Relaxed structures from a DFT study of the 180° domain wall on (10-10) in wurtzite Al0.833Sc0.083B0.083N

They can include metastable forms and reference structures, such as a clean host or a free molecule. Learned potentials proposed many of the starting structures, and made any amorphous part.

The alloy with the wall at one place (Al90B9N108Sc9), relaxed in r2SCAN+rVV10:
216
Lattice="9.834 0 0.0041 0 9.3451 0.0004 -0.1019 1.5984 24.2749" pbc="T T T"
N 7.517 2.363 0.539
N 2.797 2.047 0.794
Al 4.752 2.114 0.898
Al 9.347 2.197 0.872
N 7.575 5.347 0.938
N 2.682 5.412 0.89
Al 9.492 5.335 0.969
Al 4.587 5.362 0.982
Al 4.651 8.422 0.975
N 2.731 8.452 0.961
N 7.515 8.547 1.014
Al 9.472 8.5 0.984
Al 7.012 3.701 1.71
N 5.413 0.579 1.837
N 0.248 0.709 1.785
Al 2.136 0.672 1.765
N 0.07 3.735 1.829
Sc 2.164 3.689 1.788
N 5.102 3.74 1.826
N 0.206 6.915 1.816
Al 2.097 6.899 1.777
Al 7.033 6.866 1.828
N 5.17 6.887 1.879
B 6.899 0.225 1.978
N 7.506 0.424 3.296
Al 9.352 0.658 3.519
N 2.882 0.874 3.502
Al 4.787 0.753 3.631
Al 9.397 3.71 3.627
N 2.696 6.778 3.552
N 7.581 6.788 3.631
Al 4.567 6.879 3.645
Al 9.464 6.874 3.616
N 7.467 3.618 3.713
Al 4.608 3.794 3.654
N 2.749 3.78 3.764
Al 7.004 8.386 4.449
N 0.134 8.483 4.435
N 0.199 2.167 4.473
Al 2.113 2.236 4.521
N 0.164 5.281 4.489
Al 2.085 5.316 4.528
N 5.153 5.35 4.541
Sc 2.209 8.527 4.465
N 5.385 2.308 4.625
Al 7.01 5.296 4.577
N 5.079 8.479 4.574
B 6.84 2.719 4.758
N 7.483 2.604 6.139
Al 9.428 2.31 6.236
N 7.584 8.36 6.226
Al 9.472 8.467 6.226
N 2.708 2.247 6.312
Al 9.419 5.306 6.292
N 2.702 5.353 6.303
Al 4.588 5.357 6.324
Al 4.598 2.27 6.403
N 2.677 8.497 6.446
Al 4.542 8.503 6.414
N 7.498 5.22 6.451
N 0.23 6.895 7.013
N 0.14 0.717 7.168
Sc 7.046 0.772 7.159
N 0.225 3.791 7.165
Al 2.097 3.814 7.173
N 5.322 3.836 7.207
B 6.924 3.892 7.173
Al 2.104 6.892 7.178
N 5.1 6.918 7.217
Al 6.97 6.889 7.233
Al 2.13 0.722 7.258
N 4.997 0.713 7.433
N 7.484 3.765 8.802
N 2.721 3.819 8.916
Al 9.421 3.769 8.935
N 2.836 0.725 9.029
B 4.478 0.717 9.013
Al 9.486 0.723 9.008
Al 4.6 3.773 8.971
N 2.601 6.903 8.977
Al 4.518 6.969 8.998
Sc 9.532 6.958 8.989
N 7.643 0.676 9.081
N 7.452 6.976 9.057
N 5.059 2.084 9.776
N 0.215 2.262 9.838
Al 2.124 2.3 9.838
Al 6.947 5.349 9.838
N 5.029 8.668 9.788
Al 6.945 2.169 9.877
N 0.243 5.235 9.882
Al 2.134 5.32 9.894
N 5.07 5.37 9.886
Al 2.163 8.5 9.874
Al 6.925 8.566 9.948
N 0.287 8.633 9.969
Al 4.531 2.283 11.623
N 2.672 2.464 11.564
N 7.572 5.343 11.623
Al 9.438 5.351 11.626
N 2.703 8.289 11.595
Al 4.551 8.477 11.645
Al 9.487 2.184 11.654
N 2.665 5.37 11.708
Al 4.558 5.372 11.716
Al 9.494 8.565 11.742
N 7.532 2.003 11.762
N 7.539 8.673 11.833
N 0.101 3.79 12.422
Al 7.08 3.731 12.535
N 5.186 3.802 12.499
N 0.106 6.921 12.549
Al 2.056 6.896 12.543
N 5.21 6.952 12.539
Al 2.008 3.844 12.553
Al 7.108 6.915 12.615
B 7.345 10.015 12.579
N 0.214 10.068 12.613
Sc 2.403 10.059 12.578
N 4.671 10.056 12.551
N 7.122 9.998 14.119
Al 5.175 10.068 14.286
N 2.099 3.847 14.4
Al 5.329 3.849 14.397
N 7.26 3.764 14.368
Sc 9.658 3.917 14.444
Al 0.253 7.042 14.444
N 2.16 6.997 14.429
Al 5.22 6.953 14.423
Al 0.336 10.087 14.464
N 7.153 6.849 14.574
N 2.199 10.095 14.599
Al 7.615 2.192 15.235
N 4.677 2.282 15.219
Al 2.728 5.379 15.215
N 4.628 5.399 15.213
Al 2.756 2.348 15.302
N 4.696 8.531 15.298
Al 7.68 8.521 15.279
N 9.53 8.567 15.309
N 9.466 2.145 15.403
N 9.26 5.702 15.442
Al 2.777 8.543 15.359
B 7.814 5.91 15.584
N 2.017 5.362 16.943
Al 5.199 2.295 17.012
N 7.075 2.262 17.049
Al 5.303 5.482 16.975
N 7.229 5.651 16.995
Al 0.29 2.296 17.123
N 2.174 2.32 17.105
Al 0.161 5.474 17.14
Al 5.294 8.54 17.093
Al 0.223 8.589 17.117
N 2.108 8.654 17.124
N 7.212 8.447 17.182
N 4.615 3.912 17.728
Al 2.704 3.904 17.884
Al 7.651 3.9 17.904
N 4.742 6.989 17.916
N 9.529 3.869 17.978
Sc 2.709 6.946 18.01
B 7.776 7.095 18
N 9.376 7.051 18.034
N 4.651 10.101 17.981
Al 7.682 10.107 18.038
Al 2.754 10.166 18.036
N 9.567 10.12 18.079
N 7.213 7.006 19.556
Sc 4.904 3.792 19.738
N 7.054 3.875 19.693
N 2.29 3.973 19.686
Al 5.296 7 19.688
Al 0.408 3.869 19.753
Al 0.201 7.034 19.826
Al 5.178 10.046 19.79
Al 0.328 10.146 19.848
N 7.056 10.151 19.823
N 2.061 7.063 19.929
N 2.256 10.222 19.938
Al 7.726 5.383 20.567
N 9.595 5.413 20.64
N 4.572 5.576 20.601
Al 7.672 8.57 20.642
Al 7.686 2.393 20.663
N 9.556 2.354 20.654
Al 2.685 5.472 20.683
Al 2.77 8.546 20.737
N 4.668 8.489 20.666
N 9.539 8.601 20.729
N 4.372 2.056 20.825
B 2.886 1.893 20.904
N 2.199 2.191 22.267
Al 0.258 2.281 22.43
Al 5.26 2.244 22.514
N 7.144 2.469 22.491
N 7.333 5.286 22.451
Al 0.23 5.387 22.468
N 2.152 5.365 22.494
Sc 5.278 5.383 22.494
Al 0.274 8.545 22.523
N 2.163 8.54 22.505
Al 5.227 8.518 22.484
N 7.106 8.521 22.46
Al 2.764 3.753 23.225
N 4.614 3.709 23.328
N 9.439 3.815 23.28
B 7.761 3.913 23.303
Al 7.689 6.932 23.328
Al 2.713 6.962 23.326
N 9.586 6.966 23.377
N 4.628 7.057 23.422
Al 2.768 10.064 23.355
N 4.693 10.051 23.39
N 9.511 10.101 23.39
Al 7.595 10.173 23.353

The alloy with the wall at one place (Al90B9N108Sc9), relaxed in r2SCAN+rVV10:
216
Lattice="9.834 0 0 0 9.3451 0 -0.0259 1.6085 24.4053" pbc="T T T"
N 7.572 5.294 0.741
Al 4.68 2.234 0.946
Al 9.52 5.323 0.88
Al 4.707 8.467 0.945
Al 9.504 2.221 1.012
N 2.764 2.258 0.986
Al 4.567 5.324 0.982
N 2.708 8.452 0.952
Sc 9.574 8.517 1.001
N 7.444 8.598 1.009
N 7.568 2.031 1.089
N 2.714 5.333 1.157
B 7.008 0.645 1.838
N 5.367 0.696 1.784
Al 7.052 3.676 1.847
N 5.173 6.874 1.818
Al 7.038 6.904 1.757
Al 2.243 0.685 1.854
N 0.17 3.794 1.881
Al 2.103 3.788 1.892
N 5.206 3.79 1.851
N 0.265 6.776 1.897
Al 2.143 6.897 1.886
N 0.406 0.836 1.954
N 7.541 0.577 3.325
N 2.934 0.559 3.622
Al 4.852 0.698 3.592
Al 9.374 0.722 3.592
Al 4.645 3.854 3.637
N 7.637 6.798 3.564
Al 4.595 6.911 3.599
Al 9.513 6.857 3.637
Al 9.433 3.773 3.677
N 2.773 3.897 3.671
N 2.713 6.928 3.678
N 7.499 3.676 3.787
N 5.263 8.432 4.407
Al 7.113 8.445 4.365
N 0.117 2.225 4.541
Sc 2.154 2.193 4.533
Al 2.113 8.448 4.521
N 0.22 8.491 4.461
N 5.37 2.333 4.567
N 0.241 5.316 4.551
Al 2.131 5.412 4.575
N 5.141 5.395 4.599
Al 7.02 5.366 4.572
B 6.876 2.586 4.684
N 7.515 2.341 6.12
N 7.674 8.486 6.218
Al 9.435 2.292 6.294
Al 9.546 5.364 6.334
Sc 4.56 8.43 6.312
Al 9.581 8.491 6.274
Al 4.65 2.313 6.368
Al 4.528 5.415 6.406
N 7.67 5.407 6.354
N 2.617 5.567 6.445
N 2.474 8.327 6.433
N 2.782 2.26 6.485
Al 7.118 0.701 7.067
N 0.359 6.923 7.135
N 0.169 0.745 7.187
Al 2.095 0.676 7.233
N 5.254 0.78 7.158
N 0.214 3.8 7.212
Al 2.145 3.875 7.231
N 5.139 3.869 7.248
Al 7.045 3.874 7.201
B 1.991 6.936 7.188
Al 7.113 6.978 7.17
N 5.265 6.835 7.323
N 2.239 6.931 8.824
Al 0.352 6.925 9.002
N 7.393 9.868 9.035
Al 0.28 0.739 9.064
N 2.239 0.702 9.092
Al 0.331 3.836 9.089
N 7.185 3.841 9.101
N 2.239 3.867 9.079
Al 5.254 3.875 9.133
N 7.313 7.178 9.083
Sc 5.255 0.671 9.169
Al 5.335 6.957 9.159
B 7.968 8.507 9.442
N 9.425 8.486 9.811
Al 2.784 2.314 9.942
Al 2.818 5.433 9.896
N 9.611 5.408 9.927
Al 2.765 8.416 9.865
Al 7.761 2.233 9.986
N 9.613 2.283 9.96
N 4.732 5.423 10.012
Al 7.755 5.477 9.952
N 4.662 2.393 10.05
N 4.621 8.349 10.103
N 2.019 8.321 11.552
N 2.174 2.361 11.69
Al 0.313 5.391 11.745
N 2.204 5.403 11.714
Al 0.154 8.462 11.669
N 7.172 2.241 11.78
Al 0.304 2.294 11.774
Al 5.277 2.293 11.824
Al 5.257 5.461 11.844
N 7.191 5.599 11.794
Al 5.331 8.401 11.866
N 7.197 8.256 11.967
B 7.828 6.974 12.215
N 9.315 6.922 12.546
Al 2.795 3.845 12.624
N 9.563 3.856 12.637
Al 2.727 6.958 12.625
N 9.613 10.034 12.634
N 4.71 3.861 12.684
Al 7.695 3.888 12.683
Al 7.694 9.925 12.728
Sc 2.668 9.975 12.653
N 4.788 10.034 12.663
N 4.621 6.944 12.781
N 1.965 7.168 14.315
N 2.164 3.736 14.379
Al 0.278 3.83 14.449
Al 0.053 7.035 14.408
Al 5.24 3.855 14.504
N 7.134 3.863 14.473
Al 5.278 10.037 14.501
Al 0.212 10.059 14.505
Al 5.319 7.026 14.586
N 7.178 9.939 14.55
N 2.082 10.096 14.604
N 7.135 7.189 14.983
N 9.526 2.298 15.338
Sc 2.631 5.482 15.345
Al 2.766 2.276 15.396
N 4.69 2.271 15.396
Al 7.661 2.253 15.368
N 4.706 5.407 15.361
N 9.613 5.421 15.352
Al 2.677 8.546 15.399
N 9.325 8.548 15.382
N 4.552 8.559 15.37
B 7.706 8.556 15.44
Al 7.677 5.46 15.45
N 7.197 8.889 17.017
Al 0.269 2.287 17.126
Al 5.234 8.612 17.119
Al 5.248 2.222 17.228
N 2.162 2.284 17.183
N 7.079 5.203 17.197
Al 0.258 5.428 17.206
Al 5.213 5.365 17.172
Al 0.169 8.479 17.17
N 2.097 8.49 17.195
N 7.181 2.109 17.251
N 2.163 5.408 17.333
B 7.831 10.12 17.587
N 9.523 3.824 17.966
N 4.793 7.003 17.976
N 9.324 10.089 17.985
Al 7.668 3.745 18.139
Al 2.786 3.817 18.101
N 4.684 3.803 18.092
Al 2.864 6.981 18.122
Sc 7.349 7.037 18.113
N 9.476 6.951 18.119
Al 2.725 10.058 18.073
N 4.609 10.057 18.125
N 2.104 10.052 19.836
N 2.339 3.827 19.901
Sc 0.259 3.871 19.919
Al 5.213 3.851 19.909
N 2.174 6.942 19.888
Al 0.276 6.968 19.893
Al 0.145 10.024 19.854
Al 5.266 9.972 19.909
N 7.129 3.831 19.987
N 7.062 9.975 20.146
N 6.82 6.938 20.181
B 5.343 6.944 20.358
Al 2.76 8.497 20.734
Al 2.748 2.235 20.792
N 4.64 2.238 20.797
Al 2.824 5.416 20.764
N 4.744 5.569 20.796
N 4.685 8.283 20.79
N 9.496 8.471 20.785
Al 7.638 2.206 20.857
N 9.518 2.176 20.851
N 9.44 5.542 20.907
Al 7.595 5.427 20.953
Al 7.627 8.451 20.955
N 2.163 5.21 22.48
N 2.172 8.69 22.467
Al 0.275 2.257 22.619
N 2.17 2.271 22.619
Al 5.229 2.266 22.584
Al 0.285 5.376 22.634
Al 0.293 8.533 22.554
N 7.084 2.3 22.662
Al 5.192 5.441 22.683
Al 5.19 8.421 22.662
N 7.115 5.564 22.871
N 7.118 8.247 22.869
N 9.47 10.042 23.392
Al 2.771 3.803 23.473
N 4.691 3.831 23.462
N 9.533 3.828 23.531
N 4.608 6.932 23.55
Sc 2.435 6.955 23.521
N 4.706 10.042 23.461
Al 7.573 10.04 23.534
Al 2.787 10.088 23.459
Al 7.62 3.821 23.598
B 7.305 6.911 23.615
N 0.198 6.967 23.553

The alloy with the wall at one place (Al90B9N108Sc9), relaxed in r2SCAN+rVV10:
216
Lattice="9.834 0 0 0 9.3451 0 -0.0259 1.6085 24.4053" pbc="T T T"
N 7.573 5.306 0.75
Al 9.521 5.337 0.897
Al 4.681 2.245 0.955
Al 9.507 2.234 1.036
N 2.763 2.27 0.995
Al 4.568 5.336 0.989
N 2.711 8.465 0.96
Al 4.713 8.48 0.954
Sc 9.568 8.534 1.022
N 7.439 8.605 1.008
N 7.572 2.044 1.101
N 2.713 5.348 1.165
N 5.366 0.709 1.788
N 5.17 6.885 1.821
Al 7.036 6.919 1.776
B 7.009 0.65 1.852
Al 2.246 0.696 1.874
Al 7.051 3.69 1.864
N 0.166 3.811 1.903
Al 2.099 3.803 1.907
N 5.204 3.803 1.852
N 0.261 6.793 1.916
Al 2.141 6.913 1.902
N 0.408 0.848 1.979
N 7.54 0.57 3.325
N 2.929 0.567 3.644
Al 4.853 0.717 3.597
Al 9.361 0.736 3.616
Al 4.631 3.873 3.636
N 7.629 6.817 3.579
Al 4.586 6.928 3.599
Al 9.419 3.796 3.705
N 2.759 3.916 3.682
N 2.701 6.946 3.696
Al 9.498 6.876 3.658
N 7.488 3.71 3.798
N 5.265 8.446 4.393
Al 7.114 8.462 4.404
Sc 2.134 2.207 4.546
N 0.192 8.502 4.499
Al 2.084 8.462 4.548
N 0.098 2.242 4.563
N 5.356 2.362 4.562
N 0.22 5.343 4.589
Al 2.112 5.428 4.597
N 5.132 5.412 4.595
Al 7.016 5.399 4.604
B 6.86 2.641 4.714
N 7.484 2.391 6.116
Al 4.612 2.335 6.348
Al 9.408 2.308 6.315
Sc 4.522 8.461 6.27
N 7.645 8.511 6.272
Al 9.567 8.502 6.327
Al 4.507 5.423 6.38
Al 9.531 5.409 6.38
N 7.639 5.458 6.396
N 2.732 2.282 6.493
N 2.586 5.574 6.46
N 2.429 8.344 6.455
N 5.213 0.798 7.116
Al 7.068 0.76 7.118
N 0.144 0.762 7.24
Al 7.002 3.905 7.237
Al 2.05 0.696 7.306
N 0.193 3.824 7.254
Al 2.085 3.887 7.274
N 5.116 3.883 7.265
N 0.356 6.944 7.277
N 5.205 6.862 7.318
B 2.003 6.959 7.25
Al 7.044 7.021 7.263
N 2.596 6.947 8.819
N 7.493 0.823 8.95
Al 9.364 0.731 9.036
N 7.594 3.904 9.04
Al 4.513 6.876 9.017
N 2.676 0.701 9.063
Sc 4.821 0.672 9.08
Al 9.484 3.847 9.051
N 2.639 3.86 9.052
Al 4.523 3.855 9.059
Al 9.493 6.989 9.05
N 7.556 7.08 9.139
Al 2.079 8.473 9.84
N 0.18 2.276 9.942
Al 2.084 2.276 9.903
Al 7.042 2.325 9.934
N 0.183 5.419 9.947
Al 2.08 5.424 9.903
Al 6.962 5.421 9.912
N 0.196 8.538 9.927
N 5.179 2.423 10.02
N 5.085 5.384 9.973
N 5.398 8.238 10.018
B 6.862 8.07 10.07
N 7.436 8.224 11.566
N 2.825 8.295 11.557
Al 9.444 2.256 11.744
N 2.7 2.371 11.659
N 2.684 5.404 11.735
Al 9.411 5.434 11.736
Al 9.376 8.442 11.68
Al 4.577 2.327 11.768
N 7.564 2.257 11.754
Al 4.571 5.362 11.79
N 7.49 5.562 11.771
Al 4.672 8.408 11.758
B 6.854 6.878 12.157
Al 2.061 3.84 12.563
N 0.117 3.859 12.583
Al 7.043 3.857 12.644
Al 2.042 6.944 12.559
N 5.431 6.895 12.612
N 0.155 6.957 12.567
N 0.058 9.992 12.608
Sc 2.221 9.984 12.61
N 5.084 10.037 12.603
Al 7.049 9.957 12.587
N 5.145 3.837 12.67
N 2.171 3.72 14.407
N 2.087 7.154 14.392
Al 0.26 3.824 14.481
Al 5.274 3.842 14.54
N 7.197 3.852 14.51
Al 0.151 7.032 14.46
N 7.2 9.907 14.487
Al 0.211 10.048 14.51
Al 5.279 10.038 14.512
Al 5.471 7.016 14.561
N 2.124 10.079 14.629
N 7.275 7.179 14.907
Al 7.692 2.221 15.337
N 9.546 2.277 15.345
N 4.78 5.431 15.324
Sc 2.706 5.458 15.335
N 4.63 8.524 15.329
Al 2.783 2.269 15.394
N 4.708 2.261 15.4
N 9.66 5.418 15.373
Al 2.756 8.54 15.408
B 7.783 8.535 15.414
N 9.383 8.548 15.399
Al 7.749 5.446 15.451
N 7.239 8.873 16.988
Al 0.3 2.282 17.134
Al 5.279 8.607 17.107
N 7.213 2.098 17.232
Al 5.284 2.217 17.233
N 2.193 2.285 17.189
N 7.12 5.226 17.194
Al 0.315 5.427 17.219
Al 5.256 5.377 17.164
Al 0.228 8.482 17.184
N 2.153 8.495 17.201
N 2.216 5.41 17.33
B 7.867 10.111 17.572
N 9.556 3.823 17.967
N 4.829 7.007 17.953
N 9.354 10.084 17.989
Al 7.699 3.748 18.128
Al 2.82 3.819 18.104
N 4.723 3.808 18.08
Al 2.905 6.982 18.125
Sc 7.397 7.045 18.139
N 9.524 6.953 18.125
Al 2.759 10.061 18.082
N 4.646 10.05 18.117
N 2.131 10.055 19.841
N 2.368 3.831 19.902
Sc 0.284 3.873 19.928
Al 5.24 3.856 19.908
N 2.204 6.945 19.892
Al 0.307 6.97 19.908
Al 0.169 10.027 19.865
Al 5.292 9.97 19.913
N 7.154 3.834 19.979
N 7.088 9.975 20.144
N 6.842 6.941 20.194
B 5.369 6.947 20.387
Al 2.781 8.5 20.746
Al 2.771 2.239 20.8
N 4.664 2.241 20.794
Al 2.847 5.419 20.774
N 4.768 5.572 20.804
N 4.708 8.285 20.798
N 9.518 8.473 20.795
Al 7.657 2.209 20.859
N 9.538 2.18 20.858
N 9.46 5.544 20.914
Al 7.615 5.427 20.964
Al 7.648 8.456 20.971
N 2.173 5.216 22.485
N 2.185 8.696 22.475
Al 0.288 2.263 22.633
N 2.184 2.278 22.622
Al 5.242 2.273 22.59
Al 0.296 5.381 22.648
Al 0.306 8.54 22.57
N 7.098 2.309 22.663
Al 5.207 5.445 22.698
Al 5.202 8.428 22.676
N 7.129 5.57 22.88
N 7.13 8.254 22.875
N 9.482 10.05 23.405
Al 2.777 3.809 23.484
N 4.698 3.836 23.468
N 9.546 3.833 23.548
Sc 2.442 6.961 23.533
Al 7.583 10.048 23.542
Al 2.794 10.096 23.47
N 4.714 10.05 23.466
Al 7.632 3.827 23.613
N 4.616 6.938 23.555
B 7.316 6.92 23.628
N 0.205 6.973 23.567

The alloy with the wall at one place (Al90B9N108Sc9), relaxed in r2SCAN+rVV10:
216
Lattice="9.834 0 0 0 9.3451 0 -0.0259 1.6085 24.4053" pbc="T T T"
N 7.567 5.31 0.737
Al 9.515 5.342 0.898
Al 4.675 2.248 0.961
Al 9.5 2.238 1.036
N 2.757 2.274 0.993
Al 4.558 5.338 0.993
N 2.712 8.469 0.96
Al 4.712 8.483 0.959
Sc 9.543 8.542 1.03
N 7.417 8.599 0.988
N 7.566 2.047 1.091
N 2.702 5.352 1.16
B 7.005 0.646 1.85
N 5.364 0.713 1.787
N 5.2 3.808 1.846
N 5.165 6.884 1.818
Al 7.03 6.918 1.778
Al 2.243 0.698 1.878
Al 7.048 3.694 1.865
N 0.161 3.816 1.897
Al 2.094 3.807 1.912
N 0.257 6.8 1.909
Al 2.137 6.919 1.905
N 0.407 0.851 1.968
N 7.557 0.549 3.3
N 2.932 0.573 3.639
Al 4.857 0.723 3.603
Al 9.369 0.737 3.618
Al 4.635 3.882 3.638
N 7.636 6.818 3.571
Al 4.59 6.931 3.603
Al 9.423 3.804 3.708
N 2.763 3.922 3.676
N 2.705 6.947 3.691
Al 9.506 6.88 3.663
N 7.493 3.728 3.784
N 5.274 8.449 4.383
Al 7.124 8.461 4.404
N 0.206 8.505 4.495
N 0.105 2.249 4.556
Sc 2.141 2.213 4.551
N 5.368 2.374 4.551
N 0.23 5.348 4.59
Al 2.123 5.431 4.604
N 5.14 5.418 4.597
Al 7.025 5.413 4.617
Al 2.098 8.464 4.554
B 6.866 2.677 4.715
N 7.497 2.42 6.089
Al 4.627 2.342 6.345
Al 9.423 2.315 6.319
Sc 4.547 8.45 6.273
N 7.663 8.515 6.267
Al 9.587 8.505 6.333
Al 4.528 5.426 6.393
Al 9.545 5.415 6.39
N 7.655 5.472 6.403
N 2.454 8.34 6.45
N 2.749 2.292 6.486
N 2.605 5.572 6.46
N 5.226 0.797 7.084
Al 7.082 0.79 7.074
N 0.182 0.767 7.226
Al 2.082 0.696 7.302
N 0.208 3.829 7.262
Al 2.101 3.888 7.281
N 5.139 3.883 7.265
Al 7.026 3.921 7.262
N 0.379 6.945 7.286
N 5.237 6.861 7.329
B 2.028 6.955 7.257
Al 7.077 7.034 7.308
N 7.528 0.94 8.848
N 2.63 6.935 8.816
N 2.728 0.701 9.047
Al 9.369 0.741 9.02
Al 4.554 6.877 9.032
Sc 4.891 0.66 9.067
Al 4.549 3.85 9.056
N 2.662 3.853 9.054
N 7.611 3.949 9.064
Al 9.493 3.857 9.065
Al 9.521 6.996 9.073
N 7.598 7.089 9.191
Al 2.127 8.473 9.823
N 0.202 2.278 9.947
Al 2.107 2.261 9.891
Al 7.075 2.35 9.923
Al 2.102 5.416 9.909
N 0.255 8.555 9.913
N 5.204 2.416 10.018
N 0.206 5.419 9.977
N 5.108 5.373 9.974
Al 6.991 5.455 9.994
N 5.441 8.233 10.03
B 6.929 8.088 10.182
N 7.538 8.532 11.436
N 2.865 8.293 11.542
Al 9.465 2.25 11.743
N 2.7 2.325 11.659
Al 4.577 2.282 11.738
N 2.698 5.365 11.737
Al 4.744 8.345 11.749
Al 9.389 8.468 11.652
N 7.583 2.252 11.757
Al 4.585 5.323 11.76
Al 9.451 5.418 11.773
N 7.51 5.454 11.846
Al 7.005 9.954 12.541
N 0.189 3.83 12.637
Al 2.083 3.805 12.588
Al 2.133 6.933 12.574
N 0.244 6.972 12.61
Sc 2.189 9.946 12.602
N 0.077 10 12.649
N 5.086 10.008 12.624
N 5.153 3.786 12.682
Al 7.025 3.777 12.66
N 5.393 6.799 12.674
B 6.885 6.474 12.826
N 7.511 6.686 14.133
N 2.862 7.148 14.312
N 2.697 3.664 14.358
Al 4.562 3.752 14.442
Al 9.364 6.909 14.368
Al 4.75 6.993 14.433
N 7.598 3.738 14.454
Al 9.486 3.814 14.453
N 7.481 9.905 14.501
Al 9.408 9.963 14.455
Al 4.592 10.078 14.452
N 2.751 10.035 14.602
N 0.159 2.202 15.288
Al 2.083 2.226 15.335
Al 7.053 2.232 15.331
Al 6.998 5.314 15.264
N 0.177 5.401 15.31
Sc 2.318 5.426 15.314
N 5.012 5.35 15.31
N 0.177 8.424 15.303
Al 2.088 8.491 15.337
N 5.364 8.576 15.289
N 5.169 2.254 15.382
B 6.791 9.004 15.472
N 7.167 8.927 16.936
N 7.076 5.283 17.136
Al 0.239 2.275 17.162
N 2.148 2.276 17.22
Al 0.266 5.423 17.188
Al 5.177 5.367 17.186
Al 0.224 8.453 17.185
N 2.157 8.488 17.229
Al 5.184 8.598 17.174
N 7.223 2.115 17.265
Al 5.254 2.222 17.266
N 2.205 5.4 17.356
B 7.872 10.143 17.562
N 9.509 3.835 17.948
N 4.765 7 17.931
N 9.327 10.052 17.977
Al 2.793 3.804 18.105
N 4.696 3.801 18.096
Al 7.668 3.795 18.099
N 9.482 6.945 18.118
Al 2.865 6.972 18.13
Sc 7.376 7.056 18.125
Al 2.731 10.063 18.078
N 4.611 10.06 18.129
N 2.115 10.051 19.844
N 2.348 3.827 19.905
Sc 0.265 3.878 19.915
Al 5.218 3.858 19.923
N 2.178 6.944 19.897
Al 0.285 6.967 19.911
Al 0.164 10.022 19.877
Al 5.269 9.974 19.931
N 7.132 3.85 19.954
N 7.071 9.973 20.116
N 6.819 6.941 20.172
B 5.351 6.946 20.411
Al 2.751 2.238 20.809
N 4.648 2.242 20.797
Al 7.639 2.214 20.839
N 9.521 2.184 20.843
Al 2.823 5.417 20.78
N 4.748 5.577 20.806
N 4.692 8.283 20.799
Al 2.76 8.496 20.753
N 9.498 8.472 20.79
N 9.442 5.54 20.907
Al 7.597 5.429 20.963
Al 7.628 8.458 20.966
N 2.158 5.215 22.486
N 2.17 8.699 22.477
Al 0.273 2.266 22.632
N 2.169 2.278 22.622
Al 5.23 2.275 22.597
N 7.087 2.312 22.642
Al 0.282 5.38 22.648
Al 0.291 8.542 22.575
Al 5.194 5.445 22.709
Al 5.189 8.43 22.687
N 7.115 5.572 22.867
N 7.116 8.255 22.858
N 9.467 10.054 23.399
Al 2.764 3.809 23.491
N 4.686 3.836 23.466
N 9.533 3.834 23.539
Sc 2.427 6.961 23.539
Al 7.572 10.049 23.534
Al 2.782 10.098 23.478
N 4.703 10.053 23.462
Al 7.622 3.827 23.61
N 4.601 6.939 23.553
B 7.31 6.922 23.623
N 0.188 6.973 23.559
